Relaxed surfaces of Sc5O6 (C2/m)

Miller indices refer to the conventional cell with roughly a = 5.4 Å, b = 9.4 Å, c = 5.4 Å, beta = 109.3°. A slab's termination, or an adsorbate's site, needn't be the most stable one. Unless it was free, the lattice is the bulk crystal's, which may come from another functional.

A (131) slab (30 O and 25 Sc atoms), relaxed in r2SCAN:
55
Lattice="6.941 0 0 2.7309 8.338 0 0 0 23.8839" pbc="T T F"
O 4.835 0.705 7.352
O 7.616 2.08 7.545
Sc 1.489 4.243 7.501
Sc 2.811 1.379 7.623
Sc 5.531 2.821 7.607
O 3.451 3.361 7.623
O 6.399 4.812 7.583
O 8.818 6.336 7.564
Sc 6.791 6.929 7.618
O 4.818 7.785 7.567
Sc 9.625 8.312 7.62
O 1.387 4.163 9.588
O 2.689 1.421 9.723
O 5.532 2.828 9.693
O 6.911 6.91 9.731
Sc 4.851 7.59 9.715
O 2.807 8.311 9.729
Sc 7.573 2.096 9.755
Sc 3.47 3.498 9.783
Sc 6.216 4.872 9.764
O 4.129 5.561 9.839
Sc 8.989 6.263 9.755
Sc 0 0 11.942
O 0.69 2.03 11.949
Sc 5.603 2.771 11.868
O 3.533 3.436 11.939
O 6.139 4.902 11.945
O 8.982 6.308 11.935
Sc 6.908 6.944 11.933
O 4.818 7.652 11.858
O 4.854 0.686 12.026
Sc 2.764 1.394 11.951
Sc 4.069 5.567 12.016
O 5.543 2.777 14.044
Sc 0.683 2.075 14.129
Sc 3.456 3.466 14.12
Sc 6.202 4.84 14.101
Sc 2.099 6.242 14.129
O 6.865 0.027 14.155
Sc 4.821 0.748 14.169
O 2.761 1.428 14.153
O 4.14 5.51 14.191
O 6.982 6.917 14.16
O 8.285 4.175 14.296
Sc 0.047 0.026 16.264
O 4.854 0.553 16.317
Sc 2.881 1.409 16.266
O 0.854 2.002 16.32
O 3.273 3.526 16.301
O 6.221 4.977 16.261
Sc 4.141 5.517 16.277
O 2.056 6.258 16.339
Sc 6.861 6.959 16.261
Sc 8.183 4.095 16.383
O 4.836 7.633 16.532

A (10-1) slab (30 O and 25 Sc atoms), relaxed in r2SCAN:
55
Lattice="6.217 0 0 0 9.3317 0 0 0 23.777" pbc="T T F"
O 3.145 0 7.328
O 6.181 0 7.389
O 0.132 3.007 7.547
O 2.999 3.01 7.531
Sc 1.584 4.666 7.461
O 0.132 6.325 7.547
O 2.999 6.322 7.531
Sc 1.572 1.47 7.63
Sc 4.655 1.584 7.569
Sc 4.655 7.748 7.569
Sc 1.572 7.862 7.63
O 1.576 4.666 9.526
Sc 6.187 0 9.647
O 1.497 1.626 9.721
O 4.707 1.628 9.679
Sc 3.119 3.113 9.696
Sc 6.205 3.185 9.7
O 4.637 4.666 9.748
Sc 6.205 6.146 9.7
Sc 3.119 6.218 9.696
O 1.497 7.705 9.721
O 4.707 7.704 9.679
O 0.014 0 11.85
O 3.064 0 11.927
Sc 1.539 1.536 11.889
Sc 4.647 1.471 11.889
O 3.153 3.051 11.899
O 6.141 3.051 11.878
Sc 4.647 4.666 11.889
O 3.153 6.281 11.899
O 6.141 6.281 11.878
Sc 1.539 7.796 11.889
Sc 4.647 7.86 11.889
O 4.657 4.666 14.029
Sc 3.108 0 14.13
O 1.581 1.626 14.056
O 4.588 1.628 14.098
Sc 6.175 3.113 14.081
Sc 3.089 3.185 14.077
Sc 3.089 6.146 14.077
Sc 6.175 6.218 14.081
O 1.581 7.705 14.056
O 4.588 7.704 14.098
O 1.502 4.666 14.251
Sc 1.505 1.47 16.147
Sc 1.505 7.862 16.147
Sc 4.639 1.584 16.208
O 0.079 3.01 16.246
O 2.946 3.007 16.23
O 0.079 6.322 16.246
O 2.946 6.325 16.23
Sc 4.639 7.748 16.208
Sc 1.493 4.666 16.316
O 3.114 0 16.388
O 6.149 0 16.449

A (11-1) slab (36 O and 30 Sc atoms), relaxed in r2SCAN:
66
Lattice="6.941 0 0 -1.3838 9.2358 0 0 0 26.8101" pbc="T T F"
Sc 5.337 9.014 7.444
O 4.827 0.039 8.201
O 5.392 7.121 8.211
O 0.481 4.685 8.31
O 2.645 2.386 8.404
Sc 2.786 0.42 8.609
Sc 0.708 2.721 8.557
Sc 5.519 5.101 8.862
Sc 3.439 7.286 8.993
O 0.565 0.533 9.255
O 3.451 5.211 9.364
O 5.543 2.969 9.464
O 1.365 7.601 9.463
Sc 1.422 5.472 9.96
Sc 5.576 0.917 10.08
Sc 3.419 3.195 10.059
Sc -0.69 7.77 10.112
O 3.555 1.032 10.73
O 1.368 3.474 10.738
O -0.63 5.661 10.733
O 4.145 8.087 10.767
Sc 6.25 3.562 11.405
Sc 2.026 8.211 11.427
O 6.137 1.489 12.11
O 4.142 3.687 12.091
O 1.948 6.109 12.083
O -0.031 8.337 12.128
Sc 4.829 8.631 12.749
Sc 4.085 1.656 12.79
Sc 2.06 4.004 12.755
Sc -0.084 6.263 12.764
O -0.025 4.176 13.353
O 2.744 8.806 13.359
O 2.041 1.951 13.457
O 4.829 6.557 13.451
Sc 4.872 4.47 14.02
Sc 0.715 9.1 14.046
Sc -0.045 2.123 14.055
Sc 2.743 6.732 14.061
O 0.067 0.018 14.727
O 4.814 2.44 14.719
O 2.82 4.638 14.7
O 0.662 7.026 14.682
Sc 2.706 2.565 15.405
Sc 5.547 7.151 15.383
O 3.427 7.275 16.043
O 2.645 0.466 16.077
O 0.647 2.653 16.072
O 5.401 5.094 16.081
Sc 3.38 5.21 16.73
Sc 1.321 7.592 16.698
Sc 0.593 0.655 16.85
Sc 5.537 2.932 16.751
O 3.413 3.158 17.346
O -0.734 7.762 17.347
O 5.505 0.915 17.446
O 1.45 5.594 17.555
Sc 4.133 8.077 17.817
Sc 3.438 1.026 17.948
Sc -0.771 5.706 18.201
Sc 1.308 3.406 18.253
O 6.311 3.74 18.406
O 1.534 1.442 18.5
O 4.129 6.088 18.609
O 2.181 8.241 18.599
Sc 2.236 6.348 19.366

A (130) slab (24 O and 20 Sc atoms), relaxed in r2SCAN:
44
Lattice="5.3586 0 0 2.6824 8.9472 0 0 0 25.5172" pbc="T T F"
Sc 5.077 5.074 7.654
O 4.067 6.743 7.929
O 2.543 0.876 8.3
O 3.516 3.971 8.343
Sc 1.856 2.724 8.578
Sc 2.441 5.781 8.778
Sc 3.746 8.568 8.759
O 6.169 4.535 9.448
O 5.411 1.606 9.474
O 7.32 7.711 9.475
Sc 3.634 0.54 10.01
Sc 4.445 3.518 10.175
O 2.607 2.468 10.619
O 4.478 8.474 10.726
O 3.479 5.368 10.805
Sc 1.748 4.336 11.446
Sc 2.698 7.259 11.404
Sc 0.914 1.41 11.474
O 4.526 0.19 12.012
O 5.357 3.278 12.104
O 6.27 6.223 12.172
Sc 5.378 8.149 12.724
Sc 4.451 5.141 12.793
O 3.56 7.067 13.346
O 1.79 1.065 13.413
O 2.621 4.153 13.506
Sc 6.233 2.933 14.043
Sc 0.04 0.007 14.071
Sc 7.132 6.031 14.113
O 6.35 7.922 14.712
O 5.351 4.816 14.792
O 4.54 1.875 14.898
Sc 2.702 0.824 15.342
Sc 3.513 3.803 15.507
O 1.735 2.737 16.043
O 2.509 5.579 16.042
O 3.661 8.755 16.069
Sc 7.388 7.509 16.74
Sc 6.083 4.722 16.758
Sc 5.29 1.618 16.94
O 3.631 0.372 17.174
O 4.603 3.467 17.217
O 5.762 6.547 17.588
Sc 4.753 8.216 17.863

A (001) slab (36 O and 30 Sc atoms), relaxed in r2SCAN:
66
Lattice="5.3945 0 0 0 9.3317 0 0 0 30.0668" pbc="T T F"
Sc 0.747 1.505 7.596
Sc 0.747 7.827 7.596
O 1.73 0 8.709
O 1.691 2.988 8.799
O 1.691 6.344 8.799
O 4.59 1.553 8.863
O 4.59 7.778 8.863
O 4.474 4.666 8.983
Sc 2.623 4.666 9.656
Sc 2.704 1.477 9.918
Sc 2.704 7.854 9.918
Sc 5.319 3.155 9.995
Sc 5.319 6.177 9.995
Sc 0.042 0 10.097
O 1.053 4.666 11.126
O 0.87 1.657 11.222
O 3.534 3.025 11.165
O 3.534 6.306 11.165
O 0.87 7.675 11.222
O 3.647 0 11.253
Sc 4.5 1.551 12.528
Sc 1.83 3.105 12.507
Sc 1.83 6.227 12.507
Sc 4.5 7.78 12.528
O 5.349 0 13.773
O 2.744 1.629 13.819
O 0.061 3.057 13.809
O 2.655 4.666 13.754
O 0.061 6.275 13.809
O 2.744 7.702 13.819
Sc 3.609 0 15.036
Sc 0.914 1.477 15.035
Sc 3.625 3.189 15.032
Sc 0.931 4.666 15.031
Sc 3.625 6.143 15.032
Sc 0.914 7.855 15.035
O 1.795 3.037 16.248
O 1.795 6.295 16.248
O 1.884 0 16.313
O 4.478 1.609 16.258
O 4.585 4.666 16.294
O 4.478 7.723 16.258
Sc 0.04 3.115 17.539
Sc 0.04 6.217 17.539
Sc 2.709 1.561 17.559
Sc 2.709 7.771 17.559
O 3.67 3.009 18.844
O 0.892 4.666 18.814
O 3.67 6.323 18.844
O 3.486 0 18.941
O 1.005 1.64 18.902
O 1.005 7.691 18.902
Sc 4.497 4.666 19.97
Sc 4.615 1.511 20.072
Sc 1.835 3.189 20.149
Sc 1.835 6.143 20.149
Sc 4.615 7.82 20.072
Sc 1.916 0 20.411
O 0.066 0 21.084
O 5.343 3.113 21.203
O 5.343 6.219 21.203
O 2.848 1.678 21.268
O 2.848 7.654 21.268
O 2.809 4.666 21.358
Sc 3.792 3.161 22.471
Sc 3.792 6.171 22.471
